Relaxed structures from a DFT study of an adlayer of SiH on Mo(321)

They can include metastable forms and reference structures, such as a clean host or a free molecule. Learned potentials proposed many of the starting structures, and made any amorphous part.

A slab (H13Mo66Si13), relaxed in rev-vdW-DF2 with the first 30 atoms held:
92
Lattice="9.9571 0 0 -1.9914 11.1768 0 0 0 25" pbc="T T F"
Mo 0 0 6
Mo 7.966 1.863 6
Mo 5.974 3.726 6
Mo 3.983 5.588 6
Mo 1.991 7.451 6
Mo 0 9.314 6
Mo 2.987 0.532 6.841
Mo 0.996 2.395 6.841
Mo 8.961 4.258 6.841
Mo 6.97 6.121 6.841
Mo 4.978 7.983 6.841
Mo 2.987 9.846 6.841
Mo 5.974 1.065 7.683
Mo 3.983 2.927 7.683
Mo 1.991 4.79 7.683
Mo 0 6.653 7.683
Mo 7.966 8.516 7.683
Mo 5.974 10.379 7.683
Mo 8.961 1.597 8.525
Mo 6.97 3.46 8.525
Mo 4.978 5.322 8.525
Mo 2.987 7.185 8.525
Mo 0.996 9.048 8.525
Mo -0.996 10.911 8.525
Mo 3.983 0.266 9.366
Mo 1.991 2.129 9.366
Mo 0 3.992 9.366
Mo 7.966 5.854 9.366
Mo 5.974 7.717 9.366
Mo 3.983 9.58 9.366
Mo 6.973 0.783 10.188
Mo 4.982 2.65 10.193
Mo 2.993 4.511 10.186
Mo 0.995 6.37 10.178
Mo -1.002 8.235 10.185
Mo 6.966 10.095 10.202
Mo 0.028 1.325 11.037
Mo 7.996 3.19 11.043
Mo 4.025 6.923 11.044
Mo 2.018 8.781 11.027
Mo 0.025 10.637 11.034
Mo 6.008 5.055 11.06
Mo 3.02 1.819 11.889
Mo 1.023 3.679 11.895
Mo -0.976 5.539 11.902
Mo 6.981 7.411 11.927
Mo 4.99 9.282 11.93
Mo 3.004 11.136 11.9
Mo 7.988 0.502 12.646
Mo 2.046 6.098 12.624
Mo 0.046 7.957 12.62
Mo 6.023 2.348 12.651
Mo 4.038 4.245 12.656
Mo 8.025 9.827 12.663
Mo 1.044 1.004 13.597
Mo 8.954 2.883 13.64
Mo 2.955 8.465 13.585
Mo 1.011 10.316 13.646
Mo 6.95 4.737 13.676
Mo 4.958 6.613 13.71
Mo 4.082 1.696 14.362
Mo 2.076 3.521 14.359
Mo 0.101 5.426 14.351
Mo 8.081 7.279 14.382
Mo 6.133 9.174 14.502
Mo 4.071 10.931 14.546
Si 8.932 0.475 14.959
Si 6.716 2.333 15.116
Si 2.715 5.937 15.106
Si 0.74 7.889 15.123
Si 4.728 4.123 15.167
Si -1.151 9.708 15.153
Si 4.072 8.456 15.733
Si 2.111 1.46 15.881
Si 0.125 3.357 15.884
Si 8.141 5.154 15.888
Si 6.183 6.934 15.904
Si 1.989 10.827 15.903
H 6.405 0.075 16.384
H 8.725 0.638 16.613
H 6.907 2.463 16.603
H 4.807 4.419 16.642
H 2.784 6.228 16.581
H 0.941 8.12 16.599
H -1.11 10.033 16.627
Si 5.809 10.386 16.782
H 1.63 1.064 17.247
H 3.726 8.294 17.183
H -0.248 2.915 17.271
H 7.732 4.733 17.27
H 5.817 6.596 17.321
H 1.768 10.345 17.307

A slab (H14Mo66Si14), relaxed in rev-vdW-DF2 with the first 30 atoms held:
94
Lattice="9.9571 0 0 -1.9914 11.1768 0 0 0 25" pbc="T T F"
Mo 0 0 6
Mo 7.966 1.863 6
Mo 5.974 3.726 6
Mo 3.983 5.588 6
Mo 1.991 7.451 6
Mo 0 9.314 6
Mo 2.987 0.532 6.841
Mo 0.996 2.395 6.841
Mo 8.961 4.258 6.841
Mo 6.97 6.121 6.841
Mo 4.978 7.983 6.841
Mo 2.987 9.846 6.841
Mo 5.974 1.065 7.683
Mo 3.983 2.927 7.683
Mo 1.991 4.79 7.683
Mo 0 6.653 7.683
Mo 7.966 8.516 7.683
Mo 5.974 10.379 7.683
Mo 8.961 1.597 8.525
Mo 6.97 3.46 8.525
Mo 4.978 5.322 8.525
Mo 2.987 7.185 8.525
Mo 0.996 9.048 8.525
Mo -0.996 10.911 8.525
Mo 3.983 0.266 9.366
Mo 1.991 2.129 9.366
Mo 0 3.992 9.366
Mo 7.966 5.854 9.366
Mo 5.974 7.717 9.366
Mo 3.983 9.58 9.366
Mo 6.962 0.789 10.206
Mo 4.973 2.647 10.2
Mo 2.985 4.525 10.222
Mo 1.006 6.38 10.195
Mo -0.992 8.236 10.177
Mo 6.969 10.101 10.181
Mo 0.044 1.329 11.025
Mo 7.991 3.186 11.026
Mo 6.003 5.033 11.035
Mo 0.023 10.643 11.027
Mo 4.004 6.914 11.05
Mo 2.028 8.77 11.053
Mo 3 1.831 11.907
Mo 1.045 3.708 11.906
Mo -0.971 5.553 11.871
Mo 7.008 7.405 11.861
Mo 4.987 9.29 11.913
Mo 3.01 11.137 11.922
Mo 8.004 9.823 12.625
Mo 8.06 0.49 12.654
Mo 6.007 2.35 12.718
Mo 4.049 4.204 12.703
Mo 0.033 7.935 12.655
Mo 2.021 6.122 12.755
Mo 9.042 2.884 13.484
Mo 5.064 6.621 13.506
Mo 0.941 10.288 13.541
Mo 6.958 4.718 13.648
Mo 0.99 1.005 13.712
Mo 2.977 8.493 13.742
Mo 8.023 7.287 14.34
Mo 6.063 9.069 14.371
Mo 3.922 1.535 14.455
Mo 2.094 3.649 14.465
Mo -0.094 5.324 14.451
Mo 4.179 11.082 14.467
Si 7.2 2.214 14.944
Si 3.262 5.894 14.953
Si 8.878 0.183 15.129
Si 4.884 3.826 15.111
Si 0.767 7.652 15.091
Si -1.155 9.642 15.119
Si -0.01 3.002 15.745
Si 2.055 10.336 15.692
Si 6.015 6.975 15.841
Si 2.031 1.531 15.977
Si 7.903 5.294 15.955
Si 4.189 9.006 15.974
Si 5.424 1.35 16.382
Si 1.42 5.196 16.383
H 6.754 2.577 16.462
H 4.935 4.301 16.542
H 2.683 6.354 16.457
H 0.836 8.067 16.536
H 8.859 0.598 16.582
H -0.994 9.931 16.592
H 1.681 10.118 17.126
H -0.448 2.776 17.16
H 5.47 6.588 17.188
H 1.752 1.137 17.4
H 7.639 4.812 17.356
H 3.893 8.735 17.424
H 5.523 1.281 17.875
H 1.506 4.985 17.865

A slab (H14Mo66Si14), relaxed in rev-vdW-DF2 with the first 30 atoms held:
94
Lattice="9.9571 0 0 -1.9914 11.1768 0 0 0 25" pbc="T T F"
Mo 0 0 6
Mo 7.966 1.863 6
Mo 5.974 3.726 6
Mo 3.983 5.588 6
Mo 1.991 7.451 6
Mo 0 9.314 6
Mo 2.987 0.532 6.841
Mo 0.996 2.395 6.841
Mo 8.961 4.258 6.841
Mo 6.97 6.121 6.841
Mo 4.978 7.983 6.841
Mo 2.987 9.846 6.841
Mo 5.974 1.065 7.683
Mo 3.983 2.927 7.683
Mo 1.991 4.79 7.683
Mo 0 6.653 7.683
Mo 7.966 8.516 7.683
Mo 5.974 10.379 7.683
Mo 8.961 1.597 8.525
Mo 6.97 3.46 8.525
Mo 4.978 5.322 8.525
Mo 2.987 7.185 8.525
Mo 0.996 9.048 8.525
Mo -0.996 10.911 8.525
Mo 3.983 0.266 9.366
Mo 1.991 2.129 9.366
Mo 0 3.992 9.366
Mo 7.966 5.854 9.366
Mo 5.974 7.717 9.366
Mo 3.983 9.58 9.366
Mo 6.977 0.771 10.2
Mo 4.99 2.648 10.193
Mo 3.002 4.505 10.182
Mo 0.997 6.367 10.165
Mo -1.003 8.24 10.172
Mo 6.958 10.106 10.213
Mo 0.028 1.327 11.05
Mo 7.998 3.185 11.048
Mo 4.023 6.912 11.05
Mo 2.02 8.783 11.014
Mo 0.037 10.645 11.019
Mo 6.002 5.05 11.053
Mo 3.032 1.819 11.904
Mo 1.025 3.688 11.881
Mo -0.981 5.551 11.877
Mo 6.965 7.436 11.931
Mo 3.004 11.14 11.944
Mo 4.992 9.274 11.979
Mo 6.027 2.325 12.637
Mo 4.044 4.235 12.649
Mo 2.035 6.072 12.598
Mo 0.027 7.945 12.591
Mo 8.044 9.831 12.629
Mo 7.991 0.492 12.724
Mo 1.104 1.045 13.573
Mo 8.983 2.879 13.625
Mo 6.959 4.832 13.617
Mo 2.886 8.387 13.566
Mo 0.98 10.295 13.623
Mo 4.946 6.667 13.779
Mo 0.066 5.444 14.329
Mo 2.049 3.592 14.37
Mo 8.08 7.337 14.385
Mo 4.106 1.798 14.507
Mo 3.853 10.761 14.524
Mo 6.243 9.33 14.593
Si 9.101 0.551 15.005
Si 6.781 2.729 14.974
Si 2.619 6.005 15.149
Si 0.705 7.86 15.123
Si 4.67 4.343 15.179
Si -1.132 9.797 15.163
Si 4.081 8.472 15.703
Si 2.047 1.649 15.932
Si 0.071 3.469 15.902
Si 8.09 5.29 15.883
Si 1.734 10.738 15.88
Si 6.221 7.182 15.99
Si 5.56 1.212 16.45
H 6.951 2.432 16.521
Si 5.499 10.654 16.517
H 8.565 0.841 16.57
H 2.712 6.264 16.63
H 0.864 8.177 16.591
H -0.98 10.06 16.643
H 4.838 4.505 16.67
H 3.701 8.236 17.134
H 7.664 4.82 17.246
H 1.616 1.223 17.305
H -0.3 3.047 17.298
H 1.479 10.412 17.321
H 5.899 6.828 17.414
H 5.447 1.446 17.925
H 5.567 10.448 18.001

A slab (H18Mo66Si18), relaxed in rev-vdW-DF2 with the first 30 atoms held:
102
Lattice="9.9571 0 0 -1.9914 11.1768 0 0 0 25" pbc="T T F"
Mo 0 0 6
Mo 7.966 1.863 6
Mo 5.974 3.726 6
Mo 3.983 5.588 6
Mo 1.991 7.451 6
Mo 0 9.314 6
Mo 2.987 0.532 6.841
Mo 0.996 2.395 6.841
Mo 8.961 4.258 6.841
Mo 6.97 6.121 6.841
Mo 4.978 7.983 6.841
Mo 2.987 9.846 6.841
Mo 5.974 1.065 7.683
Mo 3.983 2.927 7.683
Mo 1.991 4.79 7.683
Mo 0 6.653 7.683
Mo 7.966 8.516 7.683
Mo 5.974 10.379 7.683
Mo 8.961 1.597 8.525
Mo 6.97 3.46 8.525
Mo 4.978 5.322 8.525
Mo 2.987 7.185 8.525
Mo 0.996 9.048 8.525
Mo -0.996 10.911 8.525
Mo 3.983 0.266 9.366
Mo 1.991 2.129 9.366
Mo 0 3.992 9.366
Mo 7.966 5.854 9.366
Mo 5.974 7.717 9.366
Mo 3.983 9.58 9.366
Mo 6.971 0.794 10.186
Mo 4.978 2.664 10.168
Mo 2.986 4.537 10.195
Mo 0.993 6.381 10.186
Mo -1.005 8.248 10.187
Mo 6.971 10.116 10.204
Mo 0.049 1.304 11.049
Mo 7.996 3.185 11.047
Mo 2.031 8.765 11.03
Mo 6.008 5.069 11.064
Mo 4.018 6.908 11.059
Mo 0.036 10.642 11.06
Mo 2.992 1.838 11.887
Mo 1.012 3.712 11.886
Mo -0.991 5.573 11.91
Mo 6.968 7.418 11.916
Mo 4.985 9.29 11.914
Mo 3.01 11.165 11.885
Mo 5.967 2.375 12.604
Mo 4.017 4.236 12.62
Mo 0.009 7.944 12.614
Mo 7.984 0.503 12.695
Mo 2.026 6.11 12.716
Mo 8.012 9.804 12.671
Mo 9.087 2.885 13.476
Mo 3.069 8.52 13.53
Mo 1.021 10.307 13.543
Mo 7.002 4.698 13.636
Mo 1.06 1.036 13.777
Mo 5.022 6.623 13.888
Mo 4.047 1.658 14.447
Mo 2.111 3.548 14.35
Mo 6.101 9.202 14.371
Mo 8.028 7.264 14.469
Mo -0.013 5.329 14.555
Mo 3.887 10.93 14.593
Si 7.016 2.05 14.772
Si 1.029 7.709 14.841
Si 8.895 0.3 15.021
Si 4.817 4.008 14.997
Si -0.962 9.502 15.001
Si 2.863 5.789 15.097
Si 2.629 0.197 15.846
Si 8.256 3.813 15.768
Si 6.502 5.86 15.864
Si 2.885 8.998 16.032
H 8.592 0.801 16.433
Si 0.724 1.552 16.535
Si 2.961 2.562 16.55
Si 0.754 3.869 16.49
H 4.925 4.223 16.491
H 2.652 6.17 16.543
Si 4.678 7.448 16.462
H -1.07 9.87 16.468
Si 5.071 9.958 16.546
Si 6.973 8.2 16.57
Si 5.323 1.087 16.686
Si -0.624 6.614 16.67
H 7.928 3.61 17.215
H 0.773 10.678 17.154
H 6.433 5.321 17.254
H 2.033 9.146 17.254
H 6.154 2.136 17.375
H 0.17 7.644 17.43
H 4.337 6.693 17.727
H 0.355 0.754 17.765
H 3.523 3.139 17.818
H 8.65 5.885 17.807
H 7.537 8.747 17.85
H 4.679 0.398 17.866
H 1.073 4.411 17.86
H 5.4 10.378 17.947

A slab (H18Mo66Si18), relaxed in rev-vdW-DF2 with the first 30 atoms held:
102
Lattice="9.9571 0 0 -1.9914 11.1768 0 0 0 25" pbc="T T F"
Mo 0 0 6
Mo 7.966 1.863 6
Mo 5.974 3.726 6
Mo 3.983 5.588 6
Mo 1.991 7.451 6
Mo 0 9.314 6
Mo 2.987 0.532 6.841
Mo 0.996 2.395 6.841
Mo 8.961 4.258 6.841
Mo 6.97 6.121 6.841
Mo 4.978 7.983 6.841
Mo 2.987 9.846 6.841
Mo 5.974 1.065 7.683
Mo 3.983 2.927 7.683
Mo 1.991 4.79 7.683
Mo 0 6.653 7.683
Mo 7.966 8.516 7.683
Mo 5.974 10.379 7.683
Mo 8.961 1.597 8.525
Mo 6.97 3.46 8.525
Mo 4.978 5.322 8.525
Mo 2.987 7.185 8.525
Mo 0.996 9.048 8.525
Mo -0.996 10.911 8.525
Mo 3.983 0.266 9.366
Mo 1.991 2.129 9.366
Mo 0 3.992 9.366
Mo 7.966 5.854 9.366
Mo 5.974 7.717 9.366
Mo 3.983 9.58 9.366
Mo 6.976 0.792 10.192
Mo 4.974 2.656 10.196
Mo 2.975 4.512 10.194
Mo 0.976 6.378 10.204
Mo -0.997 8.236 10.21
Mo 6.978 10.11 10.193
Mo 0.025 1.329 11.024
Mo 8.003 3.195 11.04
Mo 5.977 5.051 11.018
Mo 4.001 6.901 11.01
Mo 1.991 8.785 11.03
Mo 0.036 10.622 11.052
Mo 3.007 1.846 11.901
Mo 1 3.715 11.939
Mo 6.995 7.417 11.89
Mo 5.042 9.293 11.872
Mo 3.003 11.154 11.901
Mo -0.956 5.549 11.955
Mo 8.01 0.526 12.646
Mo 6.02 2.341 12.647
Mo 3.981 4.222 12.684
Mo 1.978 6.069 12.653
Mo 8.019 9.797 12.673
Mo 0.04 7.914 12.77
Mo 3.097 8.518 13.388
Mo 1.044 1.034 13.503
Mo 6.966 4.717 13.496
Mo 4.981 6.623 13.574
Mo 8.998 2.941 13.694
Mo 1.013 10.364 13.739
Mo 4.092 1.69 14.449
Mo 7.965 7.115 14.481
Mo 6.055 9.123 14.464
Mo 4.073 10.926 14.527
Mo 1.985 3.414 14.607
Si 9.084 0.244 14.889
Si 5.1 3.994 14.897
Si 3.003 5.865 14.853
Si 6.928 2.128 15.021
Si 1.266 8.072 14.994
Si -1.095 9.395 15.022
Mo 0.538 5.767 15.282
Si 1.947 1.051 15.741
Si 8.133 4.91 15.703
Si 3.865 8.603 15.695
Si 5.946 6.888 15.856
Si -0.053 3.298 15.975
Si 2.131 10.83 16.023
H 6.913 2.485 16.494
H 4.852 4.247 16.503
H -1.089 9.893 16.455
H 8.686 0.645 16.625
Si 3.683 2.953 16.552
Si 5.225 11.161 16.824
H 7.472 4.477 16.981
Si 1.982 4.743 17.078
H 5.502 6.23 17.12
Si 8.233 7.591 17.088
H 3.48 8.175 17.073
H 1.597 0.732 17.163
H -0.345 2.72 17.328
Si 6.331 9.11 17.293
H 1.851 10.603 17.48
Si 0.493 7.042 17.566
H 3.131 5.526 17.681
H 1.441 8.167 17.872
H 6.577 0.703 18.001
H 4.068 2.575 17.951
H 7.642 6.518 17.992
H 1.445 3.972 18.256
H 5.411 8.474 18.311
H 0.474 6.248 18.85

A slab (H18Mo66Si18), relaxed in rev-vdW-DF2 with the first 30 atoms held:
102
Lattice="9.9571 0 0 -1.9914 11.1768 0 0 0 25" pbc="T T F"
Mo 0 0 6
Mo 7.966 1.863 6
Mo 5.974 3.726 6
Mo 3.983 5.588 6
Mo 1.991 7.451 6
Mo 0 9.314 6
Mo 2.987 0.532 6.841
Mo 0.996 2.395 6.841
Mo 8.961 4.258 6.841
Mo 6.97 6.121 6.841
Mo 4.978 7.983 6.841
Mo 2.987 9.846 6.841
Mo 5.974 1.065 7.683
Mo 3.983 2.927 7.683
Mo 1.991 4.79 7.683
Mo 0 6.653 7.683
Mo 7.966 8.516 7.683
Mo 5.974 10.379 7.683
Mo 8.961 1.597 8.525
Mo 6.97 3.46 8.525
Mo 4.978 5.322 8.525
Mo 2.987 7.185 8.525
Mo 0.996 9.048 8.525
Mo -0.996 10.911 8.525
Mo 3.983 0.266 9.366
Mo 1.991 2.129 9.366
Mo 0 3.992 9.366
Mo 7.966 5.854 9.366
Mo 5.974 7.717 9.366
Mo 3.983 9.58 9.366
Mo 6.978 0.788 10.184
Mo 4.972 2.632 10.183
Mo 2.975 4.504 10.187
Mo 0.989 6.382 10.206
Mo -1 8.248 10.212
Mo 6.974 10.107 10.2
Mo 7.999 3.179 11.023
Mo 6.001 5.035 10.998
Mo 4.006 6.907 11.01
Mo 2.017 8.777 11.035
Mo 0.048 1.327 11.071
Mo 0.024 10.643 11.059
Mo 3.007 1.817 11.928
Mo 1.013 3.706 11.924
Mo -0.964 5.553 11.909
Mo 6.994 7.411 11.881
Mo 5.02 9.292 11.892
Mo 3.015 11.14 11.911
Mo 3.992 4.198 12.593
Mo 8.011 0.503 12.666
Mo 6.015 2.34 12.656
Mo 2.049 6.079 12.679
Mo 0.018 7.956 12.666
Mo 8.002 9.811 12.714
Mo 6.97 4.696 13.511
Mo 4.991 6.556 13.515
Mo 3.071 8.451 13.51
Mo 9.017 2.907 13.618
Mo 1.089 1.018 13.706
Mo 1.046 10.322 13.652
Mo 4.069 1.684 14.536
Mo 2.055 3.532 14.525
Mo 7.968 7.143 14.489
Mo 6.027 9.018 14.457
Mo 4.096 10.965 14.516
Mo 0.144 5.537 14.574
Si 4.964 4.069 14.865
Si 1.138 7.887 14.906
Si 8.9 0.236 14.966
Si 6.965 2.159 14.964
Si -1.021 9.438 15.003
Si 2.984 5.837 15.06
H 0.657 0.743 15.454
Si 7.97 4.872 15.739
Si 5.859 6.792 15.789
Si 3.912 8.81 15.824
Si -0.037 3.322 15.866
Si 2.08 10.738 15.929
Si 2.17 1.321 16.178
H 6.949 2.557 16.42
H 3.063 6.25 16.513
H -1.072 9.881 16.456
H 5.131 4.207 16.58
H 0.968 8.183 16.621
Si 7.543 0.108 16.826
Si 4.484 2.694 16.877
Si 0.33 6.703 16.899
Si 2.359 3.458 17.092
H 7.528 4.496 17.118
H 5.428 6.258 17.115
Si 8.121 7.568 17.117
H 1.722 0.272 17.172
H -0.361 2.804 17.239
H 3.464 8.384 17.183
Si 6.354 9.169 17.253
H 1.8 10.334 17.347
H 7.346 1.126 17.927
H 5.392 2.157 17.947
H 1.312 6.337 17.985
H 7.545 6.582 18.116
H 1.671 3.992 18.311
H 5.498 8.501 18.304
